Relaxed structures: P63/mmc Na3Sb(0001) on P63/mmc MoSe2(0001)

3 cells of Na3Sb(0001) on 7 of MoSe2(0001), with [1-100] along [5-4-10]; the film is strained by −4.6% and −4.6% in the plane and +0.3% along its normal. The learned potential PET-MAD placed the film on the substrate, for up to three pairs of terminations. DFT then relaxed up to 6 Å on each side of the interface, with the rest of the substrate held and the rest of the film rigid, and the same atoms of each slab alone.

The interface (28 Mo, 45 Na, 15 Sb and 56 Se atoms), relaxed in r2SCAN+rVV10:
144
Lattice="-1.655 8.5995 0 -6.6199 -5.733 0 0 0 61.44" pbc="T T F"
Se -6.615 -1.911 6.948
Se -3.305 -1.911 6.948
Se -4.96 0.955 6.948
Se -1.65 0.955 6.948
Se -6.615 3.822 6.948
Se -3.305 3.822 6.948
Se -1.65 6.688 6.948
Mo -6.617 -3.823 8.602
Mo -4.962 -0.956 8.602
Mo -1.652 -0.956 8.602
Mo -6.617 1.91 8.602
Mo -3.307 1.91 8.602
Mo -4.962 4.777 8.602
Mo -1.652 4.777 8.602
Se -6.617 -1.912 10.251
Se -3.307 -1.912 10.251
Se -4.962 0.954 10.251
Se -1.653 0.954 10.251
Se -6.617 3.821 10.251
Se -3.308 3.821 10.251
Se -1.653 6.687 10.251
Se -6.62 -3.822 13.536
Se -4.965 -0.955 13.536
Se -1.655 -0.956 13.536
Se -6.62 1.911 13.536
Se -3.31 1.911 13.536
Se -4.965 4.777 13.536
Se -1.655 4.777 13.536
Mo -6.62 -1.911 15.195
Mo -3.31 -1.911 15.195
Mo -4.965 0.956 15.195
Mo -1.655 0.955 15.195
Mo -6.62 3.822 15.195
Mo -3.31 3.822 15.195
Mo -1.655 6.689 15.195
Se -6.62 -3.822 16.855
Se -4.965 -0.955 16.855
Se -1.655 -0.956 16.855
Se -6.62 1.911 16.855
Se -3.31 1.911 16.855
Se -4.965 4.777 16.855
Se -1.655 4.777 16.855
Se -6.62 -1.911 20.099
Se -3.31 -1.911 20.099
Se -4.965 0.956 20.099
Se -1.655 0.955 20.099
Se -6.62 3.822 20.099
Se -3.31 3.822 20.099
Se -1.655 6.689 20.099
Mo -6.62 -3.822 21.758
Mo -4.965 -0.955 21.758
Mo -1.655 -0.956 21.758
Mo -6.62 1.911 21.758
Mo -3.31 1.911 21.758
Mo -4.965 4.777 21.758
Mo -1.655 4.777 21.758
Se -6.62 -1.911 23.418
Se -3.31 -1.911 23.418
Se -4.965 0.956 23.418
Se -1.655 0.955 23.418
Se -6.62 3.822 23.418
Se -3.31 3.822 23.418
Se -1.655 6.689 23.418
Se -6.636 -3.806 26.645
Se -4.987 -0.946 26.633
Se -1.671 -0.948 26.634
Se -6.644 1.919 26.643
Se -3.327 1.925 26.636
Se -4.978 4.781 26.644
Se -1.674 4.786 26.646
Mo -6.641 -1.893 28.305
Mo -3.328 -1.899 28.287
Mo -4.981 0.962 28.289
Mo -1.676 0.961 28.289
Mo -6.636 3.83 28.301
Mo -3.321 3.83 28.308
Mo -1.68 6.69 28.305
Se -4.979 -0.949 29.95
Se -1.673 -0.942 29.95
Se -6.633 -3.807 29.95
Se -6.648 1.922 29.951
Se -3.332 1.917 29.951
Se -4.981 4.782 29.953
Se -1.673 4.787 29.983
Na -5.429 0.811 32.432
Na -2.894 -2.202 32.466
Na -1.597 1.692 32.475
Na -6.685 3.911 33.206
Na -1.699 4.919 33.439
Sb -5.541 -1.805 34.101
Sb -3.924 2.968 34.107
Sb -2.305 7.796 34.118
Na -3.382 0.122 34.978
Na -6.311 1.194 35.568
Na -0.952 2.118 35.595
Na -4.464 5.636 35.592
Na -5.569 -1.759 37.273
Na -3.9 2.963 37.275
Na -2.296 7.753 37.279
Na -3.372 0.119 38.851
Sb -6.13 1.076 38.852
Sb -1.166 2.031 38.852
Na -6.682 3.941 38.851
Na -1.717 4.896 38.851
Sb -4.476 5.853 38.852
Na -5.578 -1.793 40.414
Na -3.924 2.984 40.414
Na -2.268 7.762 40.414
Na -6.131 1.074 42.014
Na -1.166 2.03 42.014
Na -4.476 5.852 42.014
Sb -5.578 -1.793 43.577
Na -3.372 0.118 43.579
Sb -3.923 2.985 43.577
Na -6.682 3.94 43.579
Na -1.717 4.896 43.579
Sb -2.268 7.762 43.577
Na -6.13 1.074 45.142
Na -1.165 2.03 45.142
Na -4.475 5.852 45.142
Na -5.578 -1.793 46.74
Na -3.923 2.985 46.74
Na -2.268 7.762 46.74
Na -3.372 0.119 48.305
Sb -6.13 1.076 48.305
Sb -1.166 2.031 48.305
Na -6.682 3.941 48.305
Na -1.717 4.896 48.305
Sb -4.476 5.853 48.305
Na -5.578 -1.793 49.867
Na -3.924 2.984 49.867
Na -2.268 7.762 49.867
Na -6.134 1.066 51.431
Na -1.169 2.022 51.431
Na -4.479 5.844 51.431
Na -3.374 0.118 52.888
Na -6.684 3.94 52.888
Na -1.719 4.896 52.888
Sb -5.579 -1.791 53.074
Sb -3.924 2.987 53.074
Sb -2.269 7.764 53.074
Na -6.135 1.07 54.51
Na -1.17 2.026 54.51
Na -4.48 5.848 54.51

The strained slab of P63/mmc Na3Sb(0001) alone (45 Na and 15 Sb atoms), relaxed in r2SCAN+rVV10:
60
Lattice="-1.655 8.5995 0 -6.6199 -5.733 0 0 0 35.84" pbc="T T F"
Na -5.943 1.002 6.984
Na -1.343 1.894 6.98
Na -4.519 6.081 6.977
Na -6.687 3.943 8.327
Sb -5.574 -1.779 8.442
Sb -3.929 2.969 8.444
Na -1.726 4.896 8.37
Sb -2.288 7.771 8.443
Na -3.375 0.117 9.059
Na -6.248 1.114 10.054
Na -1.072 2.103 10.058
Na -4.46 5.726 10.056
Na -5.565 -1.779 11.632
Na -3.924 2.96 11.633
Na -2.293 7.77 11.635
Na -3.379 0.117 13.204
Sb -6.138 1.074 13.205
Sb -1.173 2.029 13.205
Na -6.689 3.939 13.204
Na -1.724 4.894 13.204
Sb -4.483 5.851 13.205
Na -5.586 -1.795 14.767
Na -3.931 2.982 14.767
Na -2.276 7.76 14.767
Na -6.138 1.072 16.366
Na -1.173 2.028 16.366
Na -4.483 5.85 16.366
Sb -5.585 -1.795 17.93
Na -3.379 0.117 17.932
Sb -3.93 2.983 17.93
Na -6.689 3.938 17.932
Na -1.724 4.894 17.932
Sb -2.275 7.76 17.93
Na -6.137 1.072 19.495
Na -1.172 2.028 19.495
Na -4.482 5.85 19.495
Na -5.585 -1.795 21.093
Na -3.93 2.983 21.093
Na -2.275 7.76 21.093
Na -3.379 0.117 22.657
Sb -6.138 1.074 22.658
Sb -1.173 2.029 22.658
Na -6.689 3.939 22.657
Na -1.724 4.894 22.657
Sb -4.483 5.851 22.658
Na -5.586 -1.795 24.22
Na -3.931 2.982 24.22
Na -2.276 7.76 24.22
Na -6.141 1.064 25.784
Na -1.176 2.02 25.784
Na -4.486 5.842 25.784
Na -3.382 0.116 27.241
Na -6.692 3.938 27.241
Na -1.727 4.894 27.241
Sb -5.586 -1.793 27.427
Sb -3.931 2.985 27.427
Sb -2.276 7.762 27.427
Na -6.142 1.069 28.863
Na -1.177 2.024 28.863
Na -4.487 5.846 28.863
